Relaxed structures from a DFT study of Se on Zr's site in free-standing monolayer 1T-ZrSe2

They can include metastable forms and reference structures, such as a clean host or a free molecule. Learned potentials proposed many of the starting structures, and made any amorphous part.

A slab (Se73Zr35, charge -2), relaxed in HSE06:
108
Lattice="22.7534 0 0 -11.3767 19.705 0 0 0 19" pbc="T T F"
Se 20.627 1.147 7.51
Se 2.069 1.183 7.497
Se 3.841 4.428 7.535
Se 5.737 1.084 7.58
Se 9.513 1.076 7.631
Se 15.214 4.335 7.645
Se 18.965 4.335 7.621
Se -0.043 4.397 7.557
Se 7.624 4.384 7.574
Se 11.415 4.365 7.613
Se -1.897 7.679 7.555
Se 1.909 7.685 7.564
Se 5.705 7.682 7.595
Se 9.502 7.678 7.61
Se 13.284 7.666 7.611
Se 17.05 7.669 7.574
Se -3.808 10.971 7.573
Se 0.007 10.971 7.588
Se 3.799 10.971 7.626
Se 15.142 10.976 7.603
Se -5.714 14.258 7.622
Se -1.9 14.253 7.617
Se -3.802 17.511 7.632
Se 13.325 1.057 7.684
Se 7.587 10.959 7.661
Se 11.365 10.992 7.671
Se 1.91 14.253 7.667
Se 5.689 14.264 7.74
Se 13.191 14.317 7.724
Se -7.657 17.466 7.675
Se 0.022 17.509 7.663
Se 17.174 0.997 7.81
Se 11.144 17.383 7.82
Se 3.841 17.495 7.752
Se 9.453 14.304 7.851
Se 7.645 17.461 7.942
Se 10.694 19.542 8.845
Zr 1.882 3.214 9.046
Zr 3.68 0.034 9.131
Zr 5.674 3.27 9.095
Zr 3.785 6.533 9.143
Zr 0.038 6.58 9.117
Zr 7.581 6.561 9.139
Zr 18.965 6.554 9.101
Zr -5.696 9.866 9.141
Zr -1.908 9.857 9.119
Zr 7.542 0.01 9.188
Zr 11.392 0.001 9.221
Zr 17.129 3.232 9.234
Zr 9.486 3.269 9.152
Zr 13.305 3.263 9.187
Zr 11.387 6.559 9.163
Zr 15.184 6.554 9.161
Zr 5.688 9.842 9.19
Zr 1.903 9.857 9.159
Zr 9.482 9.854 9.201
Zr 13.264 9.87 9.178
Zr -0.012 13.142 9.173
Zr 3.797 13.13 9.241
Zr -3.819 13.157 9.161
Zr 15.124 13.178 9.167
Zr -1.908 16.439 9.206
Zr -5.716 16.469 9.213
Zr -1.803 3.335 9.282
Zr 7.59 13.136 9.273
Zr 11.348 13.181 9.301
Zr 1.894 16.43 9.267
Zr 3.874 19.7 9.306
Zr 5.671 16.426 9.401
Zr -9.486 16.531 9.432
Zr 7.851 19.622 9.513
Zr 9.404 16.471 9.751
Se 3.797 2.236 10.686
Se 7.579 2.218 10.713
Se 0.021 2.253 10.655
Se 1.9 5.485 10.672
Se 5.697 5.464 10.693
Se 9.487 5.472 10.713
Se 13.29 5.479 10.732
Se 17.098 5.501 10.725
Se -1.889 5.568 10.715
Se 3.775 8.744 10.716
Se 7.582 8.726 10.74
Se 11.392 8.739 10.742
Se -3.795 8.766 10.678
Se -0.018 8.763 10.69
Se 15.186 8.754 10.714
Se -5.696 12.039 10.71
Se -1.918 12.03 10.707
Se -3.8 15.317 10.747
Se -5.688 18.639 10.742
Se -9.479 18.68 10.742
Se 11.381 2.208 10.752
Se 15.185 2.223 10.809
Se 1.854 12.014 10.75
Se 5.641 11.974 10.796
Se 9.473 11.981 10.83
Se 13.311 12.014 10.777
Se -7.533 15.298 10.809
Se -0.035 15.303 10.773
Se -1.9 18.615 10.757
Se 1.872 18.609 10.816
Se 19.035 2.241 10.853
Se 3.716 15.272 10.863
Se 5.646 18.595 10.924
Se 7.426 15.142 10.994
Se 11.45 15.254 10.993
Se 8.984 18.248 11.503

A slab (Se73Zr35, charge +2), relaxed in HSE06:
108
Lattice="22.7534 0 0 -11.3767 19.705 0 0 0 19" pbc="T T F"
Se 9.472 14.194 7.726
Se 13.197 1.144 7.807
Se 17.088 1.13 7.84
Se 13.269 7.612 7.849
Se 7.576 10.756 7.75
Se -3.754 10.928 7.85
Se 11.376 10.884 7.811
Se 15.199 10.929 7.809
Se -1.876 14.232 7.847
Se 1.918 14.231 7.822
Se 5.758 14.274 7.845
Se 13.314 14.298 7.839
Se -0.013 17.52 7.839
Se 3.739 17.559 7.76
Se 7.572 17.576 7.777
Se 9.417 1.106 7.911
Se 11.323 4.375 7.891
Se 15.198 4.356 7.882
Se -1.85 7.624 7.934
Se 9.442 7.609 7.911
Se 17.1 7.626 7.868
Se 0.027 10.922 7.872
Se 3.817 10.898 7.887
Se -5.656 14.257 7.856
Se -3.805 17.534 7.912
Se 11.481 17.69 7.925
Se 20.968 1.074 8.047
Se 7.511 4.343 8.012
Se 19.038 4.323 7.985
Se 1.909 7.61 7.987
Se 5.672 7.605 7.973
Se -7.562 17.574 8.03
Se 1.903 1.12 8.116
Se 5.583 1.078 8.082
Se 0.045 4.332 8.127
Se 3.721 4.302 8.119
Zr 7.606 12.837 9.128
Zr 9.522 16.355 9.154
Zr 15.083 0.043 9.32
Se 0.099 0.083 9.258
Zr 11.443 13.106 9.322
Zr 5.593 16.51 9.271
Zr 11.339 0.009 9.421
Zr 18.796 0.008 9.436
Zr 13.257 3.287 9.424
Zr 15.166 6.575 9.418
Zr -5.663 9.84 9.4
Zr 13.303 9.835 9.353
Zr -1.888 9.856 9.45
Zr -7.55 13.108 9.357
Zr -3.764 13.117 9.405
Zr 0.017 13.13 9.394
Zr 3.805 13.141 9.364
Zr -1.895 16.414 9.424
Zr 1.85 16.426 9.392
Zr 9.456 3.276 9.511
Zr 17.049 3.328 9.503
Zr 11.389 6.52 9.453
Zr -3.788 6.57 9.463
Zr 5.643 9.763 9.514
Zr 9.552 9.752 9.452
Zr 1.897 9.864 9.459
Zr -5.644 16.382 9.484
Zr -3.794 19.701 9.511
Zr 3.792 6.528 9.574
Zr 7.584 6.529 9.558
Zr -0.002 6.607 9.565
Zr -9.377 16.389 9.591
Zr 5.67 3.249 9.662
Zr -1.876 3.347 9.701
Zr -7.536 19.609 9.811
Zr 1.853 3.346 9.862
Se 9.435 12.09 10.85
Se 13.273 12.032 10.914
Se 5.802 12.113 10.895
Se 11.303 15.271 10.873
Se 3.858 15.352 10.909
Se 1.9 18.613 10.936
Se 5.528 18.646 10.92
Se 11.397 2.167 11.008
Se 15.129 2.17 10.972
Se 13.285 5.473 11
Se 17.055 5.48 11.031
Se -3.796 8.775 11.002
Se 7.616 8.775 11.04
Se 11.42 8.771 10.992
Se 15.174 8.763 10.957
Se -5.681 12.029 10.95
Se -1.866 12.057 10.982
Se 1.944 12.088 10.973
Se -7.528 15.229 11.047
Se -3.739 15.282 11.009
Se 0.037 15.321 10.972
Se -1.86 18.581 11.016
Se 18.911 2.091 11.07
Se 7.627 2.151 11.124
Se -1.929 5.545 11.149
Se 9.518 5.463 11.071
Se 0.006 8.82 11.063
Se 3.793 8.804 11.087
Se 7.711 15.985 11.138
Se -9.49 18.513 11.131
Se -0.049 2.142 11.192
Se 5.697 5.491 11.157
Se 1.893 5.584 11.233
Se 8.924 18.027 11.216
Se -5.58 18.511 11.164
Se 3.809 2.163 11.274

A slab (Se73Zr35, charge +1, net moment 1 μB), relaxed in HSE06:
108
Lattice="22.7534 0 0 -11.3767 19.705 0 0 0 19" pbc="T T F"
Se 9.452 1.086 7.842
Se 13.295 1.086 7.844
Se 11.373 4.369 7.826
Se 5.663 7.649 7.844
Se 17.083 7.647 7.844
Se 9.467 7.669 7.824
Se 13.279 7.669 7.824
Se -3.795 10.948 7.825
Se -0.003 10.938 7.825
Se 3.786 10.948 7.829
Se 7.582 10.973 7.842
Se 15.162 10.974 7.839
Se -1.907 14.237 7.819
Se 1.901 14.236 7.823
Se -0.004 17.517 7.824
Se 7.534 4.354 7.868
Se 15.211 4.353 7.872
Se -1.883 7.635 7.883
Se 1.874 7.637 7.883
Se 11.372 11 7.863
Se -5.709 14.261 7.873
Se 5.698 14.262 7.879
Se -3.829 17.519 7.874
Se 3.822 17.518 7.88
Se 5.583 1.059 7.971
Se 17.164 1.061 7.978
Se 3.704 4.313 7.975
Se 19.039 4.31 7.979
Se 9.491 14.339 7.97
Se 13.252 14.34 7.967
Se -7.624 17.54 8.043
Se 1.841 1.072 8.071
Se 20.898 1.072 8.08
Se -0.008 4.342 8.057
Se 7.613 17.541 8.053
Se 11.369 17.577 8.067
Se 22.749 0.001 9.264
Zr 7.575 0.014 9.433
Zr 11.369 0.007 9.392
Zr 15.164 0.01 9.436
Zr 9.466 3.29 9.394
Zr 13.273 3.29 9.395
Zr 3.795 6.563 9.434
Zr 7.577 6.565 9.393
Zr 11.37 6.571 9.369
Zr 15.162 6.567 9.395
Zr 18.948 6.567 9.438
Zr -1.906 9.86 9.397
Zr 1.897 9.859 9.401
Zr 5.685 9.853 9.396
Zr 9.481 9.86 9.391
Zr 13.259 9.863 9.39
Zr 17.055 9.855 9.392
Zr -3.797 13.133 9.391
Zr -0.006 13.139 9.367
Zr 3.786 13.131 9.399
Zr 7.59 13.134 9.428
Zr 15.152 13.136 9.429
Zr -1.897 16.426 9.391
Zr 1.883 16.425 9.394
Zr 5.655 3.273 9.49
Zr 17.083 3.275 9.499
Zr -0.004 6.601 9.498
Zr 11.369 13.172 9.482
Zr -5.668 16.408 9.483
Zr 5.657 16.405 9.493
Zr -1.861 3.338 9.734
Zr 1.843 3.334 9.73
Zr -9.423 16.439 9.716
Zr 9.409 16.442 9.726
Zr -7.572 19.645 9.72
Zr 7.555 19.647 9.731
Se 9.483 5.481 10.949
Se 13.258 5.482 10.95
Se 11.371 8.753 10.947
Se -0.009 15.319 10.95
Se 7.611 2.192 11
Se 11.37 2.192 10.951
Se 15.127 2.191 11.004
Se 5.7 5.505 11.002
Se 17.041 5.508 11.004
Se -3.805 8.788 10.969
Se -0.008 8.825 10.999
Se 3.793 8.785 10.97
Se 7.581 8.76 10.951
Se 15.161 8.763 10.95
Se -5.677 12.03 10.964
Se 5.666 12.028 10.968
Se 9.46 12.017 10.997
Se 13.282 12.017 10.995
Se -1.894 12.055 10.951
Se 1.877 12.054 10.955
Se -3.749 15.301 10.99
Se 3.731 15.3 10.996
Se -1.879 18.605 10.965
Se 1.865 18.605 10.967
Se -1.921 5.597 11.114
Se 1.911 5.595 11.11
Se -7.501 15.256 11.1
Se 7.487 15.252 11.105
Se -5.586 18.57 11.103
Se 5.569 18.569 11.111
Se -0.006 2.237 11.181
Se 3.836 2.22 11.158
Se 18.903 2.222 11.166
Se 11.372 15.273 11.152
Se -9.451 18.592 11.169
Se 9.437 18.591 11.178

A slab (Se73Zr35), relaxed in HSE06:
108
Lattice="22.7534 0 0 -11.3767 19.705 0 0 0 19" pbc="T T F"
Se 9.453 1.086 7.845
Se 13.292 1.086 7.843
Se 11.373 4.367 7.831
Se 5.667 7.644 7.845
Se 17.081 7.645 7.845
Se 9.468 7.666 7.831
Se 13.279 7.666 7.83
Se -3.796 10.945 7.828
Se -0.004 10.934 7.822
Se 3.79 10.944 7.825
Se 7.586 10.968 7.843
Se 15.162 10.97 7.844
Se -1.909 14.235 7.822
Se 1.901 14.234 7.82
Se -0.004 17.515 7.825
Se 7.536 4.351 7.874
Se 15.211 4.352 7.872
Se -1.883 7.634 7.879
Se 1.877 7.633 7.879
Se 11.374 10.997 7.872
Se -5.707 14.258 7.879
Se 5.701 14.258 7.875
Se -3.828 17.514 7.878
Se 3.822 17.514 7.875
Se 5.583 1.058 7.977
Se 17.165 1.057 7.973
Se 3.707 4.306 7.977
Se 19.041 4.308 7.975
Se 9.498 14.337 7.972
Se 13.251 14.336 7.974
Se 1.844 1.065 8.083
Se 20.907 1.064 8.083
Se -0.002 4.337 8.056
Se -7.621 17.535 8.055
Se 7.617 17.535 8.052
Se 11.375 17.574 8.082
Se -0.001 -0.001 9.275
Zr 7.58 0.008 9.43
Zr 11.373 0.001 9.396
Zr 15.167 0.009 9.426
Zr 9.47 3.285 9.399
Zr 13.277 3.285 9.398
Zr 3.797 6.56 9.43
Zr 7.58 6.559 9.399
Zr 11.373 6.566 9.374
Zr 15.166 6.559 9.397
Zr 18.949 6.561 9.431
Zr 5.687 9.849 9.395
Zr 17.059 9.849 9.398
Zr -1.905 9.857 9.396
Zr 1.898 9.857 9.394
Zr 9.484 9.856 9.397
Zr 13.263 9.855 9.397
Zr -3.792 13.127 9.396
Zr -0.002 13.136 9.363
Zr 3.787 13.127 9.392
Zr 7.591 13.13 9.425
Zr 15.157 13.129 9.43
Zr -1.892 16.421 9.394
Zr 1.885 16.421 9.392
Zr 5.659 3.267 9.496
Zr 17.089 3.267 9.492
Zr -0.004 6.601 9.488
Zr 11.374 13.166 9.491
Zr -5.662 16.401 9.487
Zr 5.656 16.402 9.484
Zr -1.854 3.335 9.728
Zr 1.848 3.335 9.732
Zr -9.415 16.431 9.727
Zr 9.409 16.433 9.726
Zr -7.565 19.638 9.731
Zr 7.559 19.637 9.726
Se -1.887 12.047 10.948
Se 1.882 12.048 10.947
Se -0.002 15.311 10.947
Se 7.614 2.185 11.002
Se 11.374 2.187 10.952
Se 15.134 2.184 10.998
Se 5.699 5.502 11.002
Se 9.485 5.476 10.952
Se 13.263 5.476 10.951
Se 17.048 5.501 11
Se 11.374 8.748 10.951
Se -3.8 8.78 10.966
Se -0.002 8.817 10.992
Se 3.794 8.78 10.964
Se 7.582 8.757 10.952
Se 15.165 8.756 10.952
Se -5.673 12.025 10.965
Se 5.667 12.025 10.962
Se 9.459 12.015 10.998
Se 13.288 12.013 10.999
Se -3.743 15.295 10.992
Se 3.738 15.295 10.989
Se -1.876 18.6 10.964
Se 1.871 18.6 10.962
Se -1.918 5.592 11.106
Se 1.912 5.593 11.107
Se -7.493 15.248 11.106
Se 7.487 15.248 11.102
Se -5.578 18.565 11.107
Se 5.572 18.565 11.102
Se -0.004 2.236 11.18
Se 3.839 2.216 11.163
Se 18.908 2.217 11.158
Se 11.374 15.267 11.158
Se -9.442 18.583 11.18
Se 9.437 18.585 11.176

A slab (Se73Zr35, charge -1, net moment 1 μB), relaxed in HSE06:
108
Lattice="22.7534 0 0 -11.3767 19.705 0 0 0 19" pbc="T T F"
Se 5.716 1.1 7.732
Se 9.496 1.092 7.74
Se 2.077 1.201 7.696
Se 3.81 4.403 7.731
Se 7.599 4.389 7.725
Se 11.395 4.375 7.739
Se -1.895 7.644 7.723
Se 17.063 7.645 7.718
Se 1.891 7.659 7.732
Se 5.692 7.681 7.739
Se 9.485 7.684 7.739
Se 13.275 7.667 7.733
Se -3.802 10.945 7.702
Se -0.001 10.944 7.72
Se 15.15 10.96 7.72
Se -5.707 14.246 7.727
Se -1.902 14.237 7.722
Se -3.8 17.516 7.735
Se 13.294 1.078 7.784
Se 15.201 4.341 7.78
Se 18.988 4.297 7.815
Se -0.039 4.353 7.792
Se 3.791 10.96 7.755
Se 7.58 10.977 7.784
Se 11.358 10.998 7.782
Se 1.901 14.237 7.771
Se 5.681 14.261 7.847
Se 13.213 14.299 7.818
Se -7.627 17.497 7.795
Se 0.007 17.511 7.757
Se 3.812 17.497 7.846
Se 17.134 1.018 7.931
Se 20.731 1.011 7.892
Se 9.446 14.333 7.933
Se 11.24 17.45 7.893
Se 7.593 17.522 8.051
Se 11.201 19.605 8.952
Zr 3.761 0.014 9.336
Zr 7.555 0.011 9.302
Zr 11.359 0.002 9.326
Zr 1.889 3.253 9.336
Zr 5.683 3.283 9.278
Zr 9.478 3.282 9.287
Zr 13.279 3.284 9.321
Zr 3.785 6.539 9.3
Zr 18.964 6.54 9.274
Zr 0.015 6.562 9.305
Zr 7.58 6.57 9.286
Zr 11.375 6.569 9.289
Zr 15.174 6.558 9.29
Zr -1.91 9.842 9.268
Zr 1.89 9.842 9.297
Zr 5.678 9.838 9.324
Zr 9.481 9.861 9.323
Zr 13.264 9.864 9.291
Zr 17.057 9.851 9.269
Zr -3.811 13.135 9.27
Zr -0.018 13.129 9.283
Zr 15.143 13.157 9.277
Zr -5.69 16.441 9.31
Zr -1.912 16.425 9.3
Zr 15.157 0.009 9.39
Zr 17.096 3.257 9.392
Zr 3.774 13.114 9.355
Zr 7.583 13.125 9.391
Zr 11.367 13.18 9.395
Zr 1.863 16.42 9.354
Zr -1.819 3.286 9.502
Zr 5.625 16.389 9.474
Zr -9.445 16.492 9.505
Zr 9.379 16.438 9.739
Zr 7.55 19.613 9.737
Se 9.485 5.479 10.849
Se -3.804 8.761 10.827
Se -0.019 8.77 10.85
Se 15.172 8.761 10.84
Se -5.694 12.033 10.829
Se -1.92 12.03 10.834
Se 0.045 2.214 10.877
Se 3.836 2.217 10.892
Se 7.593 2.202 10.856
Se 11.364 2.199 10.872
Se 15.136 2.205 10.932
Se 1.91 5.514 10.877
Se 5.701 5.478 10.855
Se 13.273 5.487 10.862
Se 17.065 5.507 10.881
Se -1.899 5.551 10.91
Se 7.583 8.745 10.872
Se 3.778 8.76 10.863
Se 11.386 8.754 10.863
Se 1.85 12.022 10.874
Se 5.648 12.002 10.914
Se 9.474 12.008 10.934
Se 13.3 12.028 10.883
Se -7.522 15.289 10.913
Se -3.792 15.306 10.854
Se -0.041 15.299 10.875
Se -9.44 18.643 10.877
Se -5.648 18.607 10.879
Se -1.903 18.601 10.865
Se 1.84 18.599 10.914
Se 18.95 2.253 11.046
Se 3.705 15.278 10.964
Se 11.424 15.289 11.048
Se 7.455 15.209 11.082
Se 5.521 18.561 11.081
Se 9.254 18.482 11.304

A slab (Se73Zr35, charge -1, net moment 1 μB), relaxed in HSE06:
108
Lattice="22.7534 0 0 -11.3767 19.705 0 0 0 19" pbc="T T F"
Se 1.926 1.11 7.838
Se 20.825 1.107 7.845
Se -0.001 4.427 7.841
Se -7.543 17.489 7.843
Se 11.372 17.482 7.848
Se 5.79 1.132 7.879
Se 16.964 1.132 7.886
Se 3.875 4.447 7.88
Se 18.878 4.444 7.889
Se 9.463 14.124 7.887
Se 13.288 14.124 7.889
Se 7.541 17.488 7.851
Se 9.502 1.101 8.002
Se 13.253 1.099 8.009
Se 7.631 4.404 7.984
Se 11.377 4.386 8.023
Se 15.123 4.403 7.99
Se -1.912 7.684 7.975
Se 1.912 7.686 7.976
Se 5.706 7.677 8.002
Se 9.489 7.658 8.02
Se 13.262 7.656 8.017
Se 17.049 7.675 8.01
Se -3.792 10.947 8.018
Se 3.792 10.948 8.02
Se 7.579 10.927 8.01
Se 11.376 10.894 7.99
Se 15.172 10.926 8.012
Se 0.002 10.954 8.016
Se -5.678 14.206 7.976
Se -1.888 14.229 8.015
Se 1.892 14.229 8.013
Se 5.676 14.208 7.983
Se -3.764 17.516 7.979
Se 0.001 17.513 8.022
Se 3.766 17.514 7.984
Zr 3.821 0.062 9.285
Zr 18.932 0.06 9.298
Zr 1.964 3.275 9.285
Zr 20.793 3.272 9.289
Zr 9.517 16.364 9.298
Zr 13.231 16.368 9.291
Zr 5.721 3.303 9.493
Zr 17.033 3.299 9.506
Zr 0.005 6.544 9.493
Zr 3.794 6.578 9.545
Zr 11.374 13.099 9.508
Zr -5.708 16.437 9.494
Zr 5.71 16.433 9.505
Zr -3.781 19.7 9.546
Zr 9.491 3.284 9.58
Zr 13.262 3.281 9.583
Zr -3.786 6.574 9.55
Zr 7.593 6.575 9.579
Zr 11.375 6.565 9.605
Zr 15.16 6.573 9.582
Zr 9.474 9.843 9.583
Zr 13.274 9.841 9.582
Zr -5.687 9.852 9.576
Zr -1.886 9.853 9.57
Zr 1.896 9.853 9.57
Zr 5.689 9.855 9.579
Zr -7.575 13.139 9.552
Zr -3.787 13.145 9.572
Zr 0.007 13.141 9.594
Zr 3.795 13.145 9.58
Zr 7.573 13.137 9.555
Zr -1.896 16.421 9.573
Zr 1.905 16.42 9.58
Zr 0.004 19.702 9.581
Zr 3.787 19.694 9.555
Se 0.001 -0.002 9.719
Se 0.003 2.134 10.925
Se 3.77 2.176 10.947
Se -9.528 18.641 10.926
Se 9.533 18.64 10.932
Se 18.99 2.178 10.955
Se -1.876 5.38 11.019
Se 1.881 5.381 11.019
Se -7.656 15.39 11.02
Se 7.659 15.388 11.03
Se 11.381 15.356 10.956
Se -5.777 18.643 11.021
Se 5.78 18.643 11.031
Se 7.558 2.192 11.101
Se 11.38 2.192 11.15
Se 15.197 2.192 11.108
Se 5.678 5.449 11.102
Se 17.08 5.453 11.11
Se -3.784 8.74 11.129
Se 0.003 8.716 11.103
Se 3.789 8.738 11.132
Se 7.587 8.76 11.148
Se 15.174 8.761 11.147
Se -1.901 12.039 11.145
Se 1.905 12.037 11.146
Se -5.7 12.057 11.131
Se 5.706 12.056 11.145
Se 9.496 12.063 11.11
Se 13.262 12.063 11.111
Se -3.828 15.349 11.105
Se 0.001 15.336 11.145
Se 3.833 15.349 11.114
Se -1.915 18.617 11.137
Se 1.918 18.618 11.147
Se 9.476 5.47 11.162
Se 13.281 5.469 11.157
Se 11.378 8.767 11.154

A slab (Se73Zr35, charge -2), relaxed in HSE06:
108
Lattice="22.7534 0 0 -11.3767 19.705 0 0 0 19" pbc="T T F"
Se 5.745 1.101 7.526
Se 2.057 1.188 7.47
Se 3.826 4.425 7.527
Se 7.62 4.4 7.543
Se -3.79 10.948 7.535
Se 9.514 1.093 7.577
Se 13.31 1.083 7.631
Se 20.626 1.056 7.623
Se 15.218 4.345 7.628
Se 18.988 4.303 7.639
Se -0.056 4.372 7.584
Se 11.414 4.383 7.58
Se 17.068 7.649 7.557
Se -1.886 7.655 7.552
Se 1.905 7.671 7.56
Se 5.703 7.692 7.577
Se 9.503 7.693 7.58
Se 13.29 7.673 7.583
Se 0.018 10.953 7.558
Se 3.807 10.971 7.599
Se 7.593 10.986 7.63
Se 11.372 11.006 7.627
Se 15.159 10.957 7.556
Se -5.69 14.244 7.551
Se -1.882 14.244 7.557
Se 1.923 14.247 7.616
Se 13.22 14.292 7.637
Se 11.228 17.333 7.619
Se -7.618 17.472 7.582
Se -3.781 17.519 7.559
Se 0.028 17.516 7.599
Se 5.7 14.276 7.691
Se 3.837 17.504 7.691
Se 17.165 1.022 7.794
Se 9.467 14.355 7.793
Se 7.618 17.536 7.889
Se 10.784 19.361 8.807
Zr 3.704 0.029 9.06
Zr 7.553 0.014 9.129
Zr 1.877 3.193 9.06
Zr 5.676 3.277 9.064
Zr 9.486 3.28 9.113
Zr 3.789 6.534 9.13
Zr 18.975 6.535 9.1
Zr 0.04 6.556 9.129
Zr 7.584 6.575 9.113
Zr 11.387 6.574 9.134
Zr 15.189 6.555 9.141
Zr -1.893 9.842 9.099
Zr -5.683 9.856 9.108
Zr 1.913 9.851 9.139
Zr 13.271 9.877 9.141
Zr -3.8 13.145 9.098
Zr 0.002 13.138 9.123
Zr 15.147 13.165 9.099
Zr -1.889 16.436 9.138
Zr -5.679 16.462 9.127
Zr 11.39 0.007 9.165
Zr 15.226 0.005 9.236
Zr 17.12 3.231 9.238
Zr 13.299 3.277 9.16
Zr 5.701 9.861 9.165
Zr 9.488 9.879 9.159
Zr 3.807 13.137 9.203
Zr 7.617 13.184 9.236
Zr 11.359 13.211 9.237
Zr 1.904 16.434 9.203
Zr -1.799 3.289 9.326
Zr 5.689 16.421 9.341
Zr -9.428 16.503 9.323
Zr 9.482 16.625 9.605
Zr 7.761 19.604 9.606
Se 0.038 2.193 10.661
Se 3.819 2.204 10.656
Se 7.585 2.212 10.67
Se 11.372 2.206 10.71
Se 1.916 5.476 10.673
Se 5.708 5.463 10.67
Se 9.49 5.479 10.681
Se 13.283 5.489 10.707
Se 17.088 5.513 10.72
Se -1.884 5.554 10.73
Se 7.597 8.746 10.71
Se -3.788 8.765 10.658
Se -0.007 8.766 10.678
Se 3.791 8.755 10.695
Se 11.395 8.76 10.706
Se 15.188 8.769 10.683
Se -5.68 12.043 10.658
Se -1.907 12.036 10.663
Se 1.865 12.026 10.713
Se 13.318 12.043 10.719
Se -7.509 15.296 10.728
Se -3.789 15.316 10.677
Se -0.03 15.308 10.713
Se -9.455 18.64 10.663
Se -5.676 18.626 10.672
Se -1.9 18.61 10.695
Se 15.157 2.214 10.781
Se 5.667 12.01 10.758
Se 9.496 12.02 10.78
Se 3.723 15.286 10.809
Se 1.858 18.608 10.758
Se 18.997 2.261 10.891
Se 7.498 15.231 10.904
Se 11.457 15.322 10.889
Se 5.563 18.582 10.904
Se 8.888 18.268 11.53

A slab (Se73Zr35, charge +2), relaxed in rev-vdW-DF2:
108
Lattice="22.6628 0 0 -11.3314 19.6266 0 0 0 19" pbc="T T F"
Se 9.437 14.096 7.689
Se 7.513 17.501 7.707
Se 16.972 1.15 7.832
Se 7.538 10.744 7.835
Se 1.896 14.181 7.846
Se 5.701 14.201 7.825
Se 13.266 14.189 7.801
Se 3.698 17.504 7.77
Se 11.455 17.586 7.841
Se 13.12 1.164 7.86
Se 15.105 4.355 7.93
Se 13.198 7.58 7.921
Se 17.009 7.602 7.918
Se 3.803 10.848 7.935
Se 11.318 10.816 7.856
Se -3.751 10.883 7.885
Se 0.023 10.882 7.905
Se 15.126 10.878 7.852
Se -5.637 14.194 7.869
Se -1.877 14.189 7.876
Se -3.776 17.488 7.934
Se -0.021 17.467 7.877
Se 9.381 1.129 7.97
Se 20.833 1.093 8.003
Se 18.906 4.341 7.967
Se 11.264 4.384 7.971
Se -1.862 7.6 7.959
Se 1.907 7.591 8.022
Se 5.661 7.599 8.048
Se 9.394 7.597 7.999
Se -7.502 17.523 7.978
Se 5.596 1.118 8.092
Se 1.951 1.157 8.07
Se 0.051 4.326 8.101
Se 3.74 4.322 8.141
Se 7.492 4.355 8.083
Zr 9.489 16.315 9.045
Zr 7.569 12.857 9.2
Se 0.164 0.109 9.325
Zr 11.375 13.066 9.348
Zr 5.583 16.431 9.265
Zr 15.045 0.028 9.358
Zr 18.75 0.034 9.387
Zr 13.23 9.813 9.435
Zr -7.523 13.053 9.408
Zr -3.754 13.075 9.449
Zr 0.009 13.084 9.443
Zr 3.774 13.105 9.405
Zr 1.835 16.374 9.443
Zr 11.303 0.02 9.494
Zr 13.199 3.27 9.512
Zr 16.949 3.32 9.547
Zr 18.877 6.548 9.529
Zr 15.088 6.565 9.507
Zr -5.651 9.804 9.466
Zr -1.889 9.823 9.5
Zr 1.882 9.832 9.525
Zr -9.366 16.293 9.477
Zr -5.638 16.325 9.489
Zr -1.896 16.356 9.483
Zr 7.565 0.002 9.569
Zr -1.922 3.327 9.619
Zr 9.415 3.282 9.61
Zr 3.773 6.523 9.646
Zr 11.339 6.504 9.567
Zr -0.018 6.579 9.589
Zr 9.5 9.739 9.551
Zr 5.618 9.765 9.61
Zr 5.657 3.259 9.739
Zr 7.55 6.532 9.667
Zr 1.857 3.339 9.847
Zr -7.483 19.56 9.773
Se 9.401 12.098 10.936
Se 11.257 15.248 10.857
Se 5.531 18.567 10.943
Se -5.666 12.001 11.026
Se 13.209 12.014 10.984
Se 1.923 12.055 11.047
Se 5.766 12.114 10.985
Se 0.034 15.267 11.044
Se 3.857 15.303 10.957
Se 1.898 18.536 11.014
Se 18.843 2.074 11.086
Se 11.353 2.156 11.119
Se 15.077 2.158 11.056
Se 16.989 5.449 11.114
Se 13.231 5.461 11.119
Se -3.782 8.744 11.083
Se 15.113 8.741 11.058
Se -0.008 8.773 11.13
Se 11.371 8.769 11.11
Se -1.867 12.017 11.052
Se -7.542 15.216 11.061
Se -3.746 15.233 11.066
Se 7.683 15.853 11.073
Se 8.922 17.979 11.136
Se -9.508 18.459 11.083
Se -1.866 18.51 11.103
Se -0.069 2.081 11.173
Se 7.586 2.143 11.223
Se -1.922 5.475 11.181
Se 9.473 5.451 11.2
Se 3.761 8.787 11.185
Se 7.578 8.768 11.166
Se -5.595 18.442 11.203
Se 3.772 2.144 11.311
Se 1.863 5.541 11.283
Se 5.654 5.48 11.264
